Computed properties of AlGaPbBr6 (R3)

AlGaPbBr6 was built from Ga2PbBr6 (R3; itself a constructed crystal) by replacing 50% of the Ga by Al in an ordered pattern.

Method
The geometry is from r2SCAN+D3(BJ) (VASP, 450 eV cutoff) under symmetry constraints. Single-point runs followed with the hybrid HSE06+D3(BJ) (VASP). Values from rev-vdW-DF2 (VASP) follow a separate relaxation.

Computing times, on virtual CPUs of a shared AMD EPYC server
Method | k-points | One run
r2SCAN+D3(BJ) (VASP) | 5×5×5 | not given
rev-vdW-DF2 (VASP) | 5×5×5 | not given
rSCAN (GPAW) | 5×5×5 | 12 min on 8 CPUs
HSE06+D3(BJ) (VASP) | 3×3×3 | not given
DD-r2SCANH (VASP) | 3×3×3 | not given
One run is the wall time to compute the 9-atom cell from scratch, at fixed geometry with those k-points, plus any analysis of its bands, orbitals and charges, which differs between methods. One run of DD-r2SCANH (VASP) leaves out the run for its permittivity.

Spin-orbit coupling is left out of the properties listed below, though the crystal holds Pb. The formation energy's elemental references include the Br2 molecule.

Structure
The crystal is trigonal (R3). Its primitive cell in extended XYZ format, in Å:
9
Lattice="3.4234 1.9765 7.4206 -3.4234 1.9765 7.4206 0 -3.953 7.4206" pbc="T T T"
Al 0 0 16.222
Ga 0 0 13.787
Br -1.127 -1.909 12.76
Br -1.09 1.93 12.76
Br 2.217 -0.021 12.76
Br 1.145 2.048 9.483
Br 1.201 -2.015 9.483
Br -2.346 -0.033 9.483
Pb 0 0 22.068

Stability
At 0 K, rev-vdW-DF2 finds no imaginary vibration at the zone centre. Its r2SCAN+D3(BJ) energy of mixing from Ga2PbBr6 and Al2PbBr6 in the R3 structure is −19 meV/atom.

Properties
Band gap (eV): r2SCAN+D3(BJ) gives 3.11, HSE06+D3(BJ) gives 3.60, rev-vdW-DF2 gives 2.58
Formation energy (eV/atom): r2SCAN+D3(BJ) gives −1.200, rev-vdW-DF2 gives −1.118
Volume per atom (Å³): r2SCAN+D3(BJ) gives 33.47, rev-vdW-DF2 gives 33.40
Bulk modulus (GPa): r2SCAN+D3(BJ) gives 9, rev-vdW-DF2 gives 10

In r2SCAN+D3(BJ) the valence edge is mainly Br p. Local-orbital LDA in the program SIESTA disagrees on the volume per atom, giving 29.28 Å³. The hybrid DD-r2SCANH in the program VASP disagrees on the band gap, giving 4.53 eV.